Relaxed structures from a DFT study of C2H2 adsorbed on Pt(111)

They can include metastable forms and reference structures, such as a clean host or a free molecule. Learned potentials proposed many of the starting structures, and made any amorphous part.

A slab (C2H2Pt76), relaxed in rev-vdW-DF2 with the first 38 atoms held:
80
Lattice="12.1874 0 0 -6.0937 10.5546 0 0 0 22.5" pbc="T T F"
Pt 0 0 6
Pt 4.811 0.555 6
Pt 9.622 1.111 6
Pt 2.245 1.667 6
Pt 7.056 2.222 6
Pt -0.321 2.777 6
Pt 4.49 3.333 6
Pt 9.301 3.889 6
Pt 1.924 4.444 6
Pt 6.735 5 6
Pt -0.641 5.555 6
Pt 4.169 6.111 6
Pt -3.207 6.666 6
Pt 1.604 7.222 6
Pt 6.414 7.777 6
Pt -0.962 8.333 6
Pt 3.849 8.888 6
Pt -3.528 9.444 6
Pt 1.283 9.999 6
Pt 3.207 0.37 8.283
Pt 8.018 0.926 8.283
Pt 0.641 1.481 8.283
Pt 5.452 2.037 8.283
Pt 10.263 2.592 8.283
Pt 2.886 3.148 8.283
Pt 7.697 3.703 8.283
Pt 0.321 4.259 8.283
Pt 5.132 4.814 8.283
Pt -2.245 5.37 8.283
Pt 2.566 5.925 8.283
Pt 7.377 6.481 8.283
Pt 0 7.036 8.283
Pt 4.811 7.592 8.283
Pt -2.566 8.147 8.283
Pt 2.245 8.703 8.283
Pt -5.132 9.258 8.283
Pt -0.321 9.814 8.283
Pt 4.49 10.369 8.283
Pt 1.632 0.172 10.533
Pt 6.431 0.742 10.531
Pt 11.247 1.3 10.529
Pt 3.867 1.843 10.532
Pt 8.686 2.42 10.538
Pt 1.302 2.959 10.533
Pt 6.11 3.523 10.534
Pt 3.544 4.634 10.53
Pt 8.358 5.19 10.539
Pt 5.775 6.301 10.537
Pt -4.153 7.957 10.542
Pt 5.458 9.064 10.534
Pt 2.905 10.185 10.531
Pt -1.25 4.104 10.574
Pt 0.969 5.749 10.575
Pt -1.581 6.852 10.57
Pt 3.171 7.403 10.616
Pt 0.649 8.51 10.576
Pt -1.89 9.599 10.574
Pt 0.05 0.003 12.824
Pt 4.849 0.602 12.835
Pt 9.674 1.127 12.829
Pt 2.289 1.66 12.833
Pt 7.096 2.253 12.828
Pt -0.275 2.747 12.83
Pt 4.541 3.343 12.83
Pt 9.335 3.894 12.838
Pt 2.004 4.398 12.805
Pt 6.78 5.01 12.829
Pt 4.242 6.106 12.846
Pt -3.185 6.675 12.833
Pt 6.455 7.792 12.838
Pt 3.918 8.917 12.845
Pt -3.5 9.46 12.843
Pt 1.351 10.075 12.804
Pt -0.618 5.48 12.941
Pt -0.96 8.42 12.941
Pt 1.725 7.243 13.002
C 0.322 6.381 14.463
C 0.162 7.763 14.464
H 0.702 5.789 15.302
H 0.4 8.425 15.304

A slab (C2H2Pt76), relaxed in rev-vdW-DF2 with the first 38 atoms held:
80
Lattice="12.1874 0 0 -6.0937 10.5546 0 0 0 22.5" pbc="T T F"
Pt 0 0 6
Pt 4.811 0.555 6
Pt 9.622 1.111 6
Pt 2.245 1.667 6
Pt 7.056 2.222 6
Pt -0.321 2.777 6
Pt 4.49 3.333 6
Pt 9.301 3.889 6
Pt 1.924 4.444 6
Pt 6.735 5 6
Pt -0.641 5.555 6
Pt 4.169 6.111 6
Pt -3.207 6.666 6
Pt 1.604 7.222 6
Pt 6.414 7.777 6
Pt -0.962 8.333 6
Pt 3.849 8.888 6
Pt -3.528 9.444 6
Pt 1.283 9.999 6
Pt 3.207 0.37 8.283
Pt 8.018 0.926 8.283
Pt 0.641 1.481 8.283
Pt 5.452 2.037 8.283
Pt 10.263 2.592 8.283
Pt 2.886 3.148 8.283
Pt 7.697 3.703 8.283
Pt 0.321 4.259 8.283
Pt 5.132 4.814 8.283
Pt -2.245 5.37 8.283
Pt 2.566 5.925 8.283
Pt 7.377 6.481 8.283
Pt 0 7.036 8.283
Pt 4.811 7.592 8.283
Pt -2.566 8.147 8.283
Pt 2.245 8.703 8.283
Pt -5.132 9.258 8.283
Pt -0.321 9.814 8.283
Pt 4.49 10.369 8.283
Pt 1.585 0.167 10.531
Pt 11.218 1.283 10.542
Pt 3.849 1.828 10.528
Pt 8.658 2.384 10.539
Pt 1.277 2.96 10.535
Pt 6.094 3.486 10.537
Pt -1.275 4.068 10.539
Pt 3.523 4.609 10.532
Pt 8.335 5.163 10.534
Pt 5.769 6.276 10.532
Pt -1.603 6.832 10.531
Pt -4.181 7.947 10.53
Pt -1.93 9.612 10.533
Pt 6.431 0.695 10.574
Pt 0.983 5.773 10.616
Pt 3.202 7.402 10.577
Pt 0.651 8.506 10.575
Pt 5.416 9.055 10.573
Pt 2.882 10.162 10.572
Pt 4.767 0.542 12.834
Pt 9.62 1.1 12.831
Pt 2.233 1.631 12.823
Pt 7.043 2.206 12.84
Pt -0.325 2.747 12.835
Pt 4.483 3.288 12.833
Pt 9.289 3.858 12.83
Pt 1.921 4.379 12.844
Pt 6.74 4.96 12.832
Pt -0.676 5.508 12.845
Pt 4.203 6.021 12.807
Pt -3.225 6.627 12.826
Pt 6.44 7.729 12.833
Pt -1.036 8.295 12.804
Pt -3.55 9.422 12.829
Pt 6.098 10.53 12.839
Pt 3.926 8.852 12.94
Pt 1.21 10.03 12.941
Pt 1.565 7.114 13.005
C 2.794 8.212 14.462
C 1.515 8.762 14.461
H 3.248 7.677 15.303
H 0.811 8.723 15.299

A slab (C2H2Pt76), relaxed in rev-vdW-DF2 with the first 38 atoms held:
80
Lattice="12.1874 0 0 -6.0937 10.5546 0 0 0 22.5" pbc="T T F"
Pt 0 0 6
Pt 4.811 0.555 6
Pt 9.622 1.111 6
Pt 2.245 1.667 6
Pt 7.056 2.222 6
Pt -0.321 2.777 6
Pt 4.49 3.333 6
Pt 9.301 3.889 6
Pt 1.924 4.444 6
Pt 6.735 5 6
Pt -0.641 5.555 6
Pt 4.169 6.111 6
Pt -3.207 6.666 6
Pt 1.604 7.222 6
Pt 6.414 7.777 6
Pt -0.962 8.333 6
Pt 3.849 8.888 6
Pt -3.528 9.444 6
Pt 1.283 9.999 6
Pt 3.207 0.37 8.283
Pt 8.018 0.926 8.283
Pt 0.641 1.481 8.283
Pt 5.452 2.037 8.283
Pt 10.263 2.592 8.283
Pt 2.886 3.148 8.283
Pt 7.697 3.703 8.283
Pt 0.321 4.259 8.283
Pt 5.132 4.814 8.283
Pt -2.245 5.37 8.283
Pt 2.566 5.925 8.283
Pt 7.377 6.481 8.283
Pt 0 7.036 8.283
Pt 4.811 7.592 8.283
Pt -2.566 8.147 8.283
Pt 2.245 8.703 8.283
Pt -5.132 9.258 8.283
Pt -0.321 9.814 8.283
Pt 4.49 10.369 8.283
Pt 1.623 0.187 10.528
Pt 11.237 1.295 10.537
Pt 3.874 1.853 10.531
Pt 8.659 2.396 10.53
Pt 1.294 2.967 10.526
Pt 6.093 3.511 10.533
Pt -1.29 4.064 10.533
Pt 8.319 5.183 10.534
Pt -1.612 6.839 10.534
Pt -4.172 7.963 10.526
Pt -1.91 9.621 10.534
Pt 6.446 0.7 10.565
Pt 3.53 4.654 10.56
Pt 0.954 5.75 10.579
Pt 5.745 6.309 10.558
Pt 3.191 7.425 10.588
Pt 0.651 8.496 10.568
Pt 5.443 9.09 10.577
Pt 2.9 10.168 10.566
Pt 0.108 0.065 12.838
Pt 4.832 0.553 12.831
Pt 9.649 1.173 12.818
Pt 2.302 1.674 12.823
Pt 7.054 2.233 12.827
Pt -0.312 2.78 12.835
Pt 4.503 3.346 12.831
Pt 9.263 3.886 12.828
Pt 1.912 4.371 12.833
Pt 6.715 5.012 12.829
Pt -0.729 5.496 12.838
Pt -3.222 6.655 12.83
Pt 6.5 7.795 12.832
Pt -1.012 8.316 12.823
Pt -3.495 9.459 12.834
Pt 4.142 6.166 12.904
Pt 1.297 9.995 12.892
Pt 1.441 7.061 12.965
Pt 4.055 9.017 12.961
C 3.153 7.511 14.225
C 2.282 8.653 14.197
H 3.451 7.116 15.206
H 1.973 9.057 15.173
